Computed properties of MgAlSe2I (P2/m)

The formula and the starting structure were drawn at random, so another structure may well be more stable.

VASP relaxed the cell in PBEsol, with PBE PAW potentials (Mg, Al, Se, I), a 370 eV cutoff, Gaussian smearing of 0.02 eV. That geometry also served for G0W0@PBEsol (VASP). A copy was also relaxed with the machine-learned potential PET-MAD-S 1.6.

Computing times, on virtual CPUs of a shared server
Method | k-points | One run
PBEsol (VASP) | 6×7×4 | not given
TPSS (VASP) | 6×7×4 | not given
PBE0@PBE (GPAW) | 3×4×2 | 49 s on 2 CPUs
G0W0@PBEsol (VASP) | 3×3×2 | not given
PET-MAD-S 1.6 | n/a | under 1 s on 1 CPU
One run is the wall time to compute the 5-atom cell from scratch, at fixed geometry with those k-points, plus any analysis of its bands, orbitals and charges, which differs between methods.

The G0W0@PBEsol k-mesh misses a band edge, which was reached by a step of 0.34 eV along the PBEsol bands. Spin-orbit coupling is left out of the properties listed below, though the crystal holds I. The formation energy's elemental references include the I2 molecule. A review of the runs doubts the band gap from PBE0@PBE (GPAW), as the k-points may have missed a band edge, or a crossing of bands.

Property | Method and value
Band gap (eV) | PBEsol gives 1.04, G0W0@PBEsol gives 2.12
Formation energy (eV/atom) | PBEsol gives −0.740, PET-MAD-S 1.6 gives −0.885
Volume per atom (Å³) | PBEsol gives 26.99, PET-MAD-S 1.6 gives 27.69
Mean static permittivity | PBEsol gives 15.8
Bulk modulus (GPa) | PBEsol gives 34, PET-MAD-S 1.6 gives 34
Harmonic-mean electron mass (m_e) | PBEsol gives 0.164

In PBEsol the gap is indirect; the valence edge is mainly Se p and I p.

At 0 K, PBEsol finds no imaginary vibration at the zone centre, though PET-MAD-S 1.6 finds it unstable, with imaginary vibration in a supercell of 80 atoms (down to 37i cm⁻¹).

data_MgAlSe2I
_symmetry_space_group_name_H-M 'P2/m'
_symmetry_Int_Tables_number 10
_cell_length_a 4.609
_cell_length_b 3.693
_cell_length_c 8.067
_cell_angle_alpha 90
_cell_angle_beta 100.64
_cell_angle_gamma 90
loop_
_atom_site_label
_atom_site_fract_x
_atom_site_fract_y
_atom_site_fract_z
Mg1 0.5 0.5 0.5
Al1 0.5 0 0
Se1 0.3603 0.5 0.1735
I1 0 0 0.5